Relaxed structures: Co3Pb on amorphous ZrO2

The learned potential PET-MAD made the oxide and the electrode by melting and quenching. DFT then relaxed the atoms toward forces of 0.1 eV/Å.

A periodic stack of oxide and electrode (Co57O84Pb19Zr42), relaxed in r2SCAN:
202
Lattice="10.5 0 0 0 10.5 0 0 0 27.4393" pbc="T T T"
Zr 0.023 6.095 0.179
Zr 8.44 9.433 0.442
Zr 9.045 2.459 0.634
O 7.081 7.768 0.562
Zr 5.798 1.141 0.857
O 9.973 4.313 0.904
O 2.361 0.454 0.977
O 9.776 0.507 0.959
O 4.264 2.795 0.981
O 9.735 7.838 1.083
O 3.971 8.233 1.117
O 7.008 2.921 1.201
Zr 5.721 4.516 1.565
O 3.85 5.666 1.602
O 6.762 9.952 1.587
O 1.646 2.841 1.789
O 1.116 6.093 2.006
Zr 5.906 8.113 2.143
Zr 0.822 0.194 2.287
O 1.552 8.791 2.319
O 6.593 6.076 2.526
Zr 2.828 7.179 2.615
O 9.449 2.55 2.743
O 4.92 1.008 2.787
Zr 3.377 2.526 3.034
Zr 0.341 4.163 2.968
Zr 10.394 7.645 3.185
O 9.464 5.782 3.262
O 9.787 9.636 3.284
O 4.983 3.899 3.415
O 4.417 7.736 3.717
O 1.842 1.064 3.801
O 6.951 8.303 3.842
O 7.515 0.812 3.908
O 2.233 4.115 3.926
Zr 7.745 6.278 4.275
O 1.595 7.158 4.353
Zr 8.609 2.471 4.707
O 7.602 4.319 4.715
Zr 5.621 0.828 4.796
O 10.395 3.57 4.912
Zr 8.464 9.774 4.931
O 3.952 2.106 5
O 9.178 7.722 4.96
Zr 5.46 4.102 5.38
O 4.119 10.02 5.432
O 6.076 6.231 5.579
Zr 5.208 8.135 5.563
Zr 2.35 0.546 5.692
O 9.282 0.879 5.772
O 6.497 2.365 5.795
O 6.61 9.697 5.91
Zr 1.889 3.95 5.966
O 1.27 9.451 6.127
Zr 1.745 7.481 6.343
O 3.813 4.463 6.351
O 3.651 7.579 6.651
O 1.8 2.11 6.775
O 1.175 5.606 6.805
Pb 10.054 7.685 8.824
Pb 10.274 1.099 8.851
Pb 6.091 9.267 9.16
Pb 2.388 9.766 9.41
Pb 8.909 4.22 9.577
Pb 5.981 5.793 9.6
Pb 1.573 4.335 9.679
Pb 4.962 2.498 9.835
Co 8.518 9.998 10.265
Co 8.051 7.56 10.718
Co 1.732 7.193 10.767
Co 4.115 8.159 10.912
Co 3.652 5.755 11.109
Co 6.815 0.887 11.231
Co 10.245 8.709 11.243
Co 9.948 6.17 11.328
Co 9.099 1.805 11.362
Co 4.644 10.41 11.379
Co 0.472 0.442 11.474
Co 7.216 3.228 11.509
Co 2.788 1.302 11.621
Co 3.222 3.581 11.825
Co 6.609 8.968 11.826
Co 7.755 5.548 12.035
Co 5.708 6.894 12.132
Co 2.251 9.287 12.142
Co 1.378 5.202 12.315
Co 5.414 4.572 12.376
Co 1.028 2.72 12.454
Co 9.496 3.846 12.544
Co 8.526 10.214 12.523
Co 5.198 2.219 12.674
Co 2.996 7.069 12.885
Co 0.662 7.387 12.951
Co 8.63 7.806 13.083
Co 4.545 8.688 13.237
Co 0.08 9.54 13.428
Co 6.177 0.025 13.493
Co 3.833 0.335 13.544
Co 1.617 0.706 13.639
Co 9.87 1.395 13.667
Co 3.407 4.926 13.728
Co 7.633 1.699 13.807
Co 7.316 3.932 13.757
Co 3.054 2.634 14.046
Co 9.537 5.732 13.965
Co 6.682 6.126 14.127
Co 0.972 4.241 14.383
Co 6.619 8.448 14.411
Co 2.32 8.933 14.5
Co 1.701 6.418 14.785
Co 8.615 9.741 14.838
Co 5.289 4.097 14.91
Co 5.143 1.718 14.965
Co 9.328 3.379 14.958
Co 10.484 7.99 15.131
Co 0.88 2.154 15.329
Co 8.331 7.254 15.498
Co 4.722 9.725 15.506
Pb 4.304 6.849 15.622
Co 0.494 10.269 15.62
Co 2.861 0.744 15.702
Co 7.795 4.995 15.845
Co 6.803 0.222 15.898
Co 9.11 1.236 16.047
Co 7.06 2.647 15.997
Pb 2.804 3.885 16.648
Pb 10.484 5.808 16.9
Pb 6.534 8.139 17.398
Pb 2.664 8.965 17.383
Pb 9.742 8.909 17.645
Pb 4.704 1.327 17.728
Pb 5.857 4.732 17.714
Pb 9.009 3.366 17.907
Pb 1.006 1.296 17.979
Pb 7.657 0.583 18.467
O 5.629 3.435 20.271
O 3.693 5.606 20.477
O 4.425 0.336 20.75
O 7.452 5.537 20.758
O 2.451 2.325 20.997
Zr 5.571 6.441 21.039
O 0.077 7.349 20.961
O 6.027 8.344 21.012
O 0.857 4.913 21.067
O 7.11 1.403 21.345
Zr 3.978 3.623 21.322
Zr 9.415 5.681 21.266
O 9.275 3.517 21.432
O 0.506 0.706 21.585
Zr 7.18 3.329 21.623
Zr 2.155 6.572 21.628
O 1.995 8.893 21.595
Zr 10.341 9.297 21.642
Zr 2.719 0.277 21.775
Zr 6.04 10.271 21.762
Zr 0.749 3.032 21.996
O 8.336 9.429 22.01
O 4.087 7.133 22.402
O 5.547 4.836 22.461
O 2.587 4.409 22.723
O 4.707 2.517 23.026
O 9.159 5.905 23.156
O 4.373 10.064 23.221
O 2.18 1.172 23.581
O 1.729 6.715 23.583
O 10.303 8.894 23.645
O 7.551 3.3 23.695
O 6.726 0.298 23.92
O 0.369 3.471 23.982
Zr 8.207 9.386 24.03
Zr 4.474 8.067 24.103
O 6.546 8.071 24.168
Zr 5.236 4.211 24.406
O 9.25 0.675 24.626
Zr 4.154 1.27 24.636
Zr 1.943 4.774 24.639
Zr 8.855 4.833 24.854
O 6.837 5.412 24.869
O 3.901 5.77 24.913
O 2.83 8.908 24.963
Zr 0.719 0.99 25.136
Zr 7.571 1.801 25.116
Zr 1.015 7.98 25.053
O 3.295 3.237 25.191
O 5.656 2.439 25.537
O 0.314 5.931 25.492
O 2.681 0.993 26.032
O 8.374 8.699 25.99
O 8.643 3.22 26.127
Zr 6.877 7.049 26.132
O 4.855 7.769 26.145
O 0.77 9.749 26.144
O 8.646 6.011 26.54
O 0.511 2.243 26.671
O 4.789 0.097 26.869
O 2.179 4.757 26.886
O 1.921 7.464 26.954
O 7.625 0.905 27.067
Zr 3.723 6.269 27.078
Zr 2.977 9.568 27.102
O 5.628 5.431 27.181
Zr 2.412 2.688 27.322

A periodic stack of oxide and electrode (Co57O84Pb19Zr42), relaxed in r2SCAN:
202
Lattice="10.5 0 0 0 10.5 0 0 0 27.4197" pbc="T T T"
Zr 7.028 5.408 0.04
Zr 7.233 0.879 0.317
Zr 2.13 2.973 0.265
O 5.953 9.6 0.255
O 3.079 1.124 0.483
Zr 9.48 3.226 0.535
O 0.681 4.583 0.841
O 3.025 6.349 1.179
O 0.255 7.176 1.326
Zr 9.198 8.719 1.346
O 0.408 2.019 1.378
O 7.842 2.651 1.532
O 8.73 5.036 1.523
Zr 2.141 8.361 1.685
O 3.44 3.302 1.828
O 5.981 4.952 1.823
O 5.822 1.094 1.917
O 0.51 9.608 2.014
O 8.535 0.095 2.172
O 3.544 9.728 2.381
Zr 3.922 1.305 2.472
Zr 3.966 5.2 2.579
O 8.134 7.7 2.6
Zr 0.127 5.602 2.721
Zr 0.007 0.819 3.02
Zr 7.493 4.223 3.06
O 1.979 1.354 3.495
O 1.85 4.895 3.562
O 4.791 6.768 3.596
O 2.413 7.734 3.56
O 6.104 9.465 3.623
Zr 7.152 0.773 3.699
O 6.308 2.821 3.82
O 9.411 4.54 3.947
O 9.012 1.889 3.963
Zr 4.258 8.809 4.183
O 10.425 6.953 4.285
Zr 7.305 7.979 4.41
O 4.347 0.866 4.474
O 4.202 4.251 4.478
O 7.183 5.747 4.581
O 8.335 9.721 4.75
O 0.32 0.039 5.057
Zr 2.275 0.847 5.41
Zr 2.16 4.152 5.476
Zr 1.613 7.348 5.465
Zr 5.152 5.88 5.565
O 2.858 9.339 5.555
O 7.08 1.469 5.717
O 0.778 2.594 5.71
Zr 5.335 2.614 5.668
Zr 9.233 5.648 5.725
O 5.574 7.883 5.669
Zr 9.221 2.159 5.986
O 3.16 6.103 6.016
O 3.264 2.497 6.206
O 0.721 5.44 6.188
O 8.479 7.529 6.155
Zr 9.556 9.363 6.331
O 8.742 3.931 6.604
O 5.742 4.284 6.609
O 0.626 8.316 6.838
O 9.224 0.605 7.322
Pb 5.224 1.416 8.717
Co 9.089 0.638 9.213
Pb 3.438 4.353 9.219
Pb 1.403 0.449 9.431
Pb 10.146 5.009 9.519
Pb 6.619 5.546 9.565
Pb 5.556 8.85 9.634
Pb 2.25 7.76 9.934
Pb 8.946 8.348 10.023
Co 7.413 1.434 10.625
Co 9.805 2.396 10.613
Co 5.734 3.133 10.66
Co 3.313 1.774 10.753
Co 1.451 3.238 10.883
Co 5.271 0.774 11.433
Co 9.361 0.235 11.519
Co 7.925 3.594 11.465
Co 4.333 6.465 11.487
Co 2.105 5.456 11.596
Co 8.423 5.934 11.821
Co 0.228 6.948 11.823
Co 2.961 10.063 11.762
Co 3.825 3.702 11.89
Co 6.607 7.483 11.865
Co 0.673 9.242 11.974
Co 7.17 9.884 12.134
Co 1.181 1.156 12.17
Co 10.315 4.501 12.26
Co 6.026 5.082 12.286
Co 4.869 8.931 12.296
Co 8.8 8.324 12.819
Co 2.608 7.732 12.885
Co 7.704 1.514 13.05
Co 9.87 2.337 12.969
Co 5.729 2.822 13.005
Co 3.384 1.425 13.178
Co 1.8 3.425 13.195
Co 3.611 5.162 13.578
Co 5.527 0.478 13.714
Co 8.091 4.008 13.774
Co 1.346 5.873 13.796
Co 9.598 6.201 13.845
Co 9.784 10.424 13.787
Co 7.286 6.493 13.886
Co 4.909 6.984 13.917
Co 1.731 10.132 13.952
Co 0.384 8.181 14.092
Co 6.457 8.728 14.268
Co 3.834 9.365 14.281
Co 5.961 4.641 14.617
Co 1.125 1.856 14.745
Co 10.307 4.046 14.679
Co 4.092 2.994 14.804
Co 7.719 0.05 15.002
Co 6.534 2.192 15.139
Co 8.667 8.177 15.15
Co 9.122 1.968 15.187
Co 2.112 4.296 15.363
Co 8.531 5.741 15.834
Co 4.103 5.512 15.853
Co 5.462 10.416 15.894
Co 6.352 6.549 16.085
Pb 2.117 7.377 16.089
Co 4.699 8.166 16.052
Co 7.959 3.62 16.311
Pb 2.956 0.499 16.494
Pb 10.311 10.228 16.48
Co 5.689 4.083 16.788
Pb 0.177 4.272 17.379
Pb 7.098 8.944 17.427
Pb 9.897 7.319 17.668
Pb 3.24 3.438 17.787
Pb 6.044 1.687 17.889
Pb 9.069 1.878 18.329
Pb 4.497 6.525 18.373
Pb 7.424 5.257 18.501
O 4.672 9.342 20.246
O 8.168 8.625 20.321
O 0.832 5.027 20.459
O 1.576 8.045 20.792
O 5.8 2.393 20.907
O 8.672 3.211 21.045
O 3.444 4.365 21.042
Zr 9.971 8.348 21.107
Zr 2.399 6.018 21.209
Zr 6.431 9.028 21.2
Zr 3.183 9.264 21.542
O 10.016 10.268 21.583
O 9.272 6.37 21.687
Zr 9.982 4.469 21.753
O 2.966 0.925 21.904
Zr 4.137 2.744 21.851
O 3.803 7.294 22.089
O 7.191 0.051 22.301
Zr 7.107 2.929 22.324
O 6.642 7.438 22.435
O 4.867 9.42 22.863
O 5.619 4.21 22.965
O 1.63 5.919 23.12
O 9.67 8.345 23.244
O 1.783 9.44 23.292
Zr 9.102 10.441 23.335
O 0.357 3.535 23.408
O 8.386 4.453 23.437
O 5.407 1.939 23.534
Zr 8.352 6.554 23.552
O 3.037 2.979 23.733
Zr 2.019 0.885 23.758
O 8.096 1.823 23.815
Zr 4.975 7.358 23.786
Zr 5.974 0.12 24.138
O 0.037 1.026 24.291
Zr 1.114 7.729 24.423
Zr 1.855 4.394 24.58
O 10.016 6.23 24.732
O 7.693 9.626 24.711
O 4.258 5.571 24.79
O 3.107 7.752 24.848
Zr 9.386 2.993 24.853
Zr 4.973 3.576 24.898
O 6.878 6.84 24.889
O 3.373 0.487 25.096
O 5.256 8.946 25.294
O 0.735 3.168 25.996
O 1.729 5.878 26.02
O 5.842 1.101 26.12
O 6.315 4.033 26.247
O 0.401 8.14 26.198
O 3.319 3.697 26.253
Zr 7.01 8.447 26.331
O 8.962 4.571 26.406
O 8.707 1.943 26.568
Zr 3.6 6.697 26.571
Zr 10.311 6.213 26.819
Zr 4.206 10.28 26.803
O 5.594 6.788 27.141
O 8.407 9.738 27.214
O 8.381 7.12 27.268
O 3.14 8.599 27.325

A periodic stack of oxide and electrode (Co57O84Pb19Zr42), relaxed in r2SCAN:
202
Lattice="10.5 0 0 0 10.5 0 0 0 27.4015" pbc="T T T"
O 2.387 2.324 0.081
O 5.068 5.534 0.142
Zr 7.068 9.658 0.133
Zr 3.412 4.235 0.238
Zr 7.022 2.35 0.305
O 8.888 3.446 0.273
O 4.918 2.625 0.527
O 1.122 8.352 0.458
O 0.303 0.924 0.827
O 9.081 9.036 0.806
O 8.115 0.8 1.043
O 2.249 5.731 0.975
O 7.391 6.157 1.154
O 5.589 0.344 1.258
O 2.772 10.482 1.305
O 10.103 6.032 1.587
Zr 5.403 6.945 1.587
O 0.665 3.493 1.69
O 4.009 8.341 1.874
O 6.727 8.544 1.996
Zr 1.924 1.807 2.205
O 7.014 3.244 2.166
O 3.315 3.731 2.337
Zr 9.096 3.982 2.341
Zr 1.874 8.821 2.286
Zr 8.62 7.369 2.408
Zr 9.473 0.22 2.473
Zr 5.217 2.676 3.028
Zr 1.68 5.027 2.976
O 1.065 0.167 3.14
O 10.185 8.669 3.102
Zr 4.862 9.947 3.06
O 3.711 1.235 3.214
O 9.471 2.171 3.254
O 1.851 7.048 3.326
O 8.213 5.469 3.389
O 5.352 6.285 3.41
O 6.106 1.024 3.823
O 10.422 4.559 4.048
O 3.099 9.276 4.091
O 1.706 2.494 4.232
O 8.501 10.307 4.168
O 8.154 7.603 4.506
O 5.149 3.572 4.766
O 5.764 9.145 4.77
O 2.511 5.17 4.866
Zr 2.071 0.348 5.099
Zr 5.883 7.115 5.101
Zr 8.946 5.697 5.249
Zr 10.347 2.715 5.313
Zr 2.277 7.29 5.315
Zr 9.755 8.999 5.348
Zr 7.021 0.116 5.506
O 0.077 0.726 5.638
O 10.466 6.961 5.663
O 8.643 3.754 5.902
O 1.338 9.048 5.925
Zr 3.01 3.433 5.992
O 4.133 7.195 5.981
O 6.956 5.728 6.129
O 3.263 1.422 6.184
Zr 6.328 3.693 6.417
O 6.777 1.775 6.536
O 8.308 9.451 6.602
O 1.14 3.425 6.657
O 4.535 3.908 7.254
Pb 1.418 6.944 8.507
Pb 5.72 10.062 8.69
Pb 8.822 7.073 9.431
Pb 5.67 6.763 9.466
Pb 7.701 3.091 9.576
Pb 9.408 0.232 9.715
Pb 4.686 2.292 9.675
Pb 2.969 9.2 10.078
Pb 1.724 1.688 10.183
Pb 3.026 5.237 10.448
Pb 10.399 4.305 10.477
Co 6.882 8.919 10.669
Co 0.659 7.773 11
Co 5.724 4.611 11.074
Co 7.248 0.584 11.29
Co 9.052 8.763 11.58
Co 0.889 10.048 11.863
Co 7.834 4.569 11.975
Co 7.143 6.979 11.993
Co 4.949 0.537 12.055
Co 6.343 2.576 12.113
Co 4.957 8.586 12.096
Co 3.991 3.221 12.162
Co 9.443 6.479 12.209
Co 8.621 2.253 12.291
Co 2.704 7.449 12.274
Co 4.925 6.309 12.449
Co 0.336 1.77 12.646
Co 1.705 3.607 12.683
Co 1.039 5.844 12.716
Co 9.218 0.024 13.013
Co 2.716 1.381 13.011
Co 6.998 9.387 12.973
Co 2.882 9.601 13.095
Co 9.796 4.083 13.369
Co 0.571 8.244 13.377
Co 3.189 5.327 13.499
Co 5.685 4.41 13.587
Co 5.077 1.98 13.946
Co 8.691 8.148 13.907
Co 7.966 5.691 13.966
Co 7.189 0.877 14.154
Co 6.324 7.368 14.219
Co 4.997 9.914 14.229
Co 0.794 0.001 14.281
Co 7.525 3.242 14.328
Co 4.019 7.767 14.278
Co 3.327 3.295 14.563
Co 10.102 6.295 14.622
Co 9.451 1.864 14.69
Co 1.247 2.243 14.899
Co 1.101 4.537 14.89
Co 1.947 6.776 14.86
Co 3.161 0.696 15.197
Co 4.685 5.72 15.254
Co 2.387 9.018 15.404
Co 9.038 10.097 15.351
Co 6.826 9.41 15.607
Co 9.245 4.294 15.672
Co 0.058 8.399 15.696
Co 5.28 3.369 15.915
Co 6.878 5.137 15.892
Co 5.408 1.008 16.01
Co 8.321 7.098 15.979
Co 2.851 4.774 16.377
Co 5.961 7.422 16.529
Co 3.521 7.224 16.618
Co 3.297 2.395 16.761
Pb 7.786 1.951 17.011
Pb 0.957 0.161 17.162
Pb 0.622 3.347 17.517
Pb 0.851 6.55 17.544
Pb 4.384 9.588 17.563
Pb 8.064 8.966 17.979
Pb 5.005 5.186 18.063
Pb 8.292 5.515 18.234
O 1.3 6.511 20.335
O 4.432 1.327 20.687
O 2.172 9.805 20.716
O 6.634 3.721 20.834
O 3.686 4.542 20.791
O 9.668 8.553 20.993
O 6.231 9.527 21.054
Zr 4.188 9.915 21.127
O 0.359 1.681 21.454
Zr 4.781 3.083 21.486
Zr 2.891 6.221 21.489
Zr 0.462 10.156 21.536
O 9.416 4.849 21.605
Zr 10.428 6.707 21.743
O 4.217 7.72 21.689
O 6.785 6.662 21.922
Zr 7.754 8.737 21.928
Zr 7.455 4.754 22.207
Zr 10.483 3.277 22.506
O 1.234 5.014 22.683
O 1.451 7.626 22.763
O 8.784 10.346 22.836
O 3.833 10.39 23.104
O 3.664 2.67 23.235
O 5.839 4.054 23.226
O 9.015 7.306 23.188
O 8.748 2.896 23.437
O 3.701 5.749 23.409
Zr 5.324 6.961 23.444
O 1.163 10.218 23.387
O 6.328 1.255 23.731
O 6.694 8.741 23.804
Zr 2.418 1.171 24.091
O 1.182 2.829 24.173
Zr 8.298 1.038 24.355
Zr 2.252 4.747 24.507
O 4.106 8.248 24.497
Zr 1.997 8.416 24.541
O 6.856 6.167 24.64
Zr 5.264 10.03 24.613
Zr 5.333 2.863 24.734
Zr 8.475 7.758 25.057
O 4.094 1.241 25.338
O 2.003 6.565 25.449
O 0.073 8.211 25.516
O 3.794 4 25.606
O 8.54 9.749 25.705
O 1.974 10.229 25.75
O 9.944 1.352 25.758
O 6.712 3.669 26.05
O 6.761 0.972 26.144
O 9.137 6.153 26.238
O 1.098 4.447 26.36
Zr 7.124 5.619 26.645
O 6.979 7.793 26.6
O 5.03 9.604 26.554
Zr 10.43 9.922 26.723
Zr 0.237 2.734 27.06
Zr 0.581 6.47 27.136
Zr 4.004 0.702 27.373

A periodic stack of oxide and electrode (Co57O84Pb19Zr42), relaxed in r2SCAN:
202
Lattice="10.5 0 0 0 10.5 0 0 0 27.191" pbc="T T T"
Zr 0.556 7.536 0.023
O 6.227 4.197 0.135
Zr 7.444 9.042 0.099
Zr 3.796 9.884 0.121
O 8.276 0.4 0.234
Zr 7.857 5.66 0.239
O 8.799 3.47 0.274
Zr 6.968 2.183 0.378
Zr 4.36 6.219 0.493
O 2.364 6.448 0.687
O 0.093 1.689 1.049
O 8.504 7.62 1.184
O 0.753 4.163 1.331
O 4.13 8.233 1.302
O 0.151 9.454 1.389
O 2.82 0.388 1.515
O 5.422 1.762 1.747
O 3.649 4.543 1.757
O 6.388 9.426 1.963
O 5.78 6.402 2.115
O 0.42 6.928 2.058
O 8.233 4.995 2.178
O 7.827 2.138 2.316
Zr 9.505 3.301 2.292
Zr 1.117 0.58 2.532
Zr 1.783 5.439 2.471
Zr 4.13 2.826 2.861
Zr 5.158 8.104 3.044
Zr 9.688 8.248 3.047
Zr 6.837 0.564 3.224
O 8.639 10.036 3.384
O 2.375 2.026 3.546
O 10.294 1.893 3.642
Zr 6.947 5.475 3.628
O 3.206 7.299 3.694
O 0.005 4.499 3.751
O 5.418 4.082 3.912
O 0.679 9.682 4.025
O 8.192 7.129 4.07
O 2.658 4.514 4.3
O 5.189 1.541 4.369
O 5.974 9.46 4.468
O 0.251 7.2 4.745
O 5.685 6.793 4.782
Zr 1.034 3.069 4.971
O 7.867 4.341 5.045
O 7.705 1.41 5.057
Zr 2.064 8.187 5.099
Zr 9.499 0.454 5.17
Zr 4.03 5.605 5.371
Zr 9.609 5.629 5.508
Zr 6.214 2.927 5.623
O 3.159 9.76 5.658
Zr 7.351 8.067 5.949
Zr 4.981 10.41 6.049
O 0.402 1.541 6.082
O 8.847 9.333 6.093
O 0.363 4.415 6.334
O 2.821 6.833 6.33
O 5.027 4.352 6.479
O 8.343 6.573 6.744
O 5.541 1.594 6.968
O 5.942 8.995 7.043
Pb 2.878 2.94 9.114
Pb 9.323 0.252 9.454
Pb 6.466 2.271 9.455
Pb 3.727 6.01 9.502
Pb 9.794 6.944 9.716
Pb 6.966 8.461 9.74
Pb 2.464 10.307 9.671
Pb 10.02 3.436 10.041
Pb 6.928 5.263 10.123
Co 4.504 1.234 11.075
Co 4.848 9.367 11.097
Co 6.802 0.319 11.225
Co 3.026 7.997 11.223
Co 0.737 8.929 11.233
Co 1.761 4.309 11.392
Co 1.251 6.543 11.402
Co 4.255 3.602 11.507
Co 2.316 2.032 11.723
Co 0.381 0.799 11.778
Co 5.331 7.072 11.885
Co 8.612 1.803 11.969
Co 8.974 9.735 12.017
Co 3.375 5.806 12.21
Co 9.895 5.233 12.255
Co 6.135 2.359 12.574
Co 8.008 3.991 12.565
Co 7.751 6.532 12.575
Co 6.765 8.784 12.59
Co 2.764 10.057 12.583
Co 5.767 4.902 12.671
Co 10.025 7.513 12.711
Co 0.414 3.048 12.833
Co 5.228 10.491 13.086
Co 3.918 1.78 13.385
Co 1.998 7.697 13.374
Co 7.502 0.404 13.496
Co 2.85 3.837 13.52
Co 0.395 9.625 13.465
Co 4.29 8.398 13.583
Co 1.156 5.52 13.847
Co 1.657 1.125 13.984
Co 9.717 1.306 13.98
Co 8.521 8.695 14.148
Co 4.181 6.028 14.277
Co 7.675 2.61 14.524
Co 9.527 4.025 14.48
Co 6.405 7.151 14.46
Co 5.045 3.624 14.614
Co 8.945 6.271 14.565
Co 7.037 4.908 14.67
Co 6.271 9.429 14.999
Co 5.726 1.389 15.062
Co 1.112 3.116 15.144
Co 0.162 7.729 15.064
Co 3.904 10.412 15.093
Co 1.99 9.245 15.168
Co 3.266 2.162 15.587
Co 10.135 10.096 15.624
Co 2.438 6.92 15.697
Co 7.943 0.587 15.778
Co 2.961 4.553 15.809
Co 4.543 7.999 15.903
Co 9.811 2.062 16.184
Co 5.209 5.505 16.224
Co 1.47 0.823 16.338
Co 8.289 8.822 16.417
Pb 0.323 5.286 16.828
Pb 7.991 3.896 17.18
Pb 5.029 3.01 17.515
Pb 6.971 6.901 17.485
Pb 5.928 10.271 17.63
Pb 0.09 8.259 17.794
Pb 2.963 9.468 17.809
Pb 1.885 2.843 18.02
Pb 3.562 6.18 18.181
Pb 9.135 0.575 18.276
O 5.673 7.513 20.626
O 0.663 10.198 20.637
O 7.485 2.474 20.706
O 0.724 3.199 20.755
O 7.991 5.864 20.795
O 3.153 1.475 21.009
O 0.462 6.796 21.016
O 5.903 10.427 20.986
O 3.152 8.394 21.23
Zr 7.724 0.552 21.251
O 5.105 4.493 21.269
Zr 7.151 4.175 21.533
Zr 1.006 1.43 21.633
Zr 4.241 6.61 21.622
Zr 1.117 8.61 21.634
Zr 0.473 4.947 21.692
Zr 7.355 7.446 21.684
O 8.506 9.155 21.862
Zr 4.106 10.285 21.869
Zr 3.722 3.173 22.042
O 2.626 5.047 22.031
O 9.569 1.376 22.315
O 9.072 4.318 22.649
O 2.221 10.146 22.906
O 5.897 6.566 22.984
O 4.494 1.474 23.229
O 1.925 2.549 23.151
O 7.331 0.58 23.329
O 6.771 3.433 23.389
O 0.657 5.466 23.647
O 3.429 7.176 23.572
O 8.413 7.222 23.609
O 0.357 8.684 23.579
O 4.932 9.339 23.585
Zr 8.598 2.291 23.905
O 3.999 3.938 23.959
Zr 8.914 9.314 24.014
Zr 2.537 5.493 24.411
Zr 9.253 5.582 24.446
Zr 2.41 8.859 24.616
Zr 5.694 0.508 24.753
Zr 5.525 7.573 24.8
O 9.478 0.583 24.905
Zr 2.878 2.157 24.933
O 9.743 3.517 25.011
O 7.01 9.118 25.105
Zr 5.774 3.964 25.163
O 7.462 5.232 25.344
O 3.455 0.171 25.36
O 7.142 2.109 25.489
O 1.617 7.036 25.464
O 4.54 5.696 25.659
O 2.085 3.991 25.796
O 4.724 2.332 25.864
O 4.013 8.245 25.937
O 1.182 1.584 25.971
O 9.445 8.766 26.139
O 9.773 5.935 26.487
O 1.57 9.344 26.489
Zr 0.362 3.32 26.684
Zr 10.304 0.138 26.765
O 6.376 7.18 26.795
O 5.69 10.479 26.805
